Relaxed structures from a DFT study of W on Ni's site in NiSi (Pnma)

They can include metastable forms and reference structures, such as a clean host or a free molecule. Learned potentials proposed many of the starting structures, and made any amorphous part.

A periodic cell (Ni47Si48W), relaxed in PBEsol:
96
Lattice="0 0 -11.022 0 -10.0772 -5.511 -10.1986 0 -5.511" pbc="T T T"
Ni -10.151 -9.235 -21.018
Si -9.287 -9.243 -18.808
Si -9.299 -5.892 -18.825
Ni -7.695 -7.564 -18.257
Ni -5.149 -7.538 -17.569
Si -6.74 -9.226 -17.006
Si -6.757 -5.877 -17.007
Si -8.556 -7.55 -16.056
Si -3.476 -7.534 -16.059
Si -8.57 -4.222 -16.078
Si -8.57 -0.821 -16.079
Ni -10.136 -9.23 -15.506
Ni -5.046 -9.207 -15.525
Ni -10.151 -5.885 -15.507
Ni -5.059 -5.786 -15.481
Ni -10.137 -2.521 -15.506
Ni -7.641 -2.522 -14.859
Ni -7.598 -9.215 -14.813
Ni -2.49 -9.213 -14.821
Ni -7.605 -5.875 -14.8
Ni -2.482 -5.917 -14.784
Si -6.003 -7.526 -14.27
Si -0.893 -7.565 -14.25
Si -6.039 -4.173 -14.179
Si -6.039 -0.87 -14.18
Si -4.186 -9.2 -13.354
Si -9.299 -9.228 -13.315
Si -9.287 -5.878 -13.297
Si -4.18 -5.874 -13.272
Si -9.279 -2.521 -13.302
Si -4.183 -2.521 -13.297
Ni -7.695 -7.556 -12.746
Ni -2.59 -7.562 -12.743
Ni -7.707 -4.204 -12.71
Ni -2.599 -4.193 -12.725
Ni -7.707 -0.839 -12.71
Ni -2.599 -0.85 -12.725
Ni -5.149 -7.582 -12.058
Ni -0.04 -7.554 -12.055
Ni -0.068 -4.211 -12.063
Ni -5.144 -4.204 -12.002
Ni -5.144 -0.839 -12.002
Si -6.757 -9.243 -11.497
Si -1.61 -9.223 -11.506
Si -6.74 -5.894 -11.495
Si -1.642 -5.885 -11.5
Si -6.727 -2.521 -11.477
Si -1.64 -2.521 -11.479
Si -8.556 -7.57 -10.545
Si -3.476 -7.586 -10.548
Si -8.562 -4.2 -10.517
Si -3.454 -4.203 -10.513
Si -8.561 -0.843 -10.518
Si -3.454 -0.84 -10.513
Ni -5.06 -9.333 -9.97
Ni -10.136 -5.891 -9.994
Ni -5.046 -5.913 -10.014
Ni -10.16 -2.521 -9.993
Ni -5.052 -2.521 -9.943
Ni -7.604 -9.245 -9.289
Ni -2.482 -9.204 -9.273
Ni -7.598 -5.905 -9.302
Ni -2.489 -5.907 -9.31
Ni -7.595 -2.521 -9.282
Ni -2.518 -2.521 -9.266
Si -6.003 -7.594 -8.759
Si -6.008 -4.234 -8.76
Si -0.902 -4.205 -8.759
Si -6.008 -0.809 -8.76
Si -0.902 -0.838 -8.758
Si -0.893 -7.555 -8.739
Si -4.18 -9.246 -7.762
Si -4.185 -5.92 -7.843
Si -9.304 -2.521 -7.791
Si -4.198 -2.522 -7.702
Ni -7.734 -4.238 -7.279
Ni -2.579 -4.236 -7.257
Ni -7.734 -0.805 -7.279
Ni -2.579 -0.807 -7.257
Ni -2.589 -7.559 -7.232
Ni -5.145 -4.309 -6.611
Ni -5.145 -0.734 -6.611
Ni -0.04 -7.566 -6.544
Ni -0.033 -4.202 -6.546
Ni -0.033 -0.841 -6.546
Si -6.835 -2.522 -6.124
Si -1.642 -9.235 -5.989
Si -1.61 -5.898 -5.995
Si -1.622 -2.521 -6.039
Si -3.356 -4.297 -5.072
Si -3.357 -0.747 -5.072
W -4.986 -2.522 -4.646
Ni -2.43 -2.521 -3.826
Si -0.918 -4.21 -3.24
Si -0.918 -0.833 -3.24
Ni -0.068 -0.832 -1.041
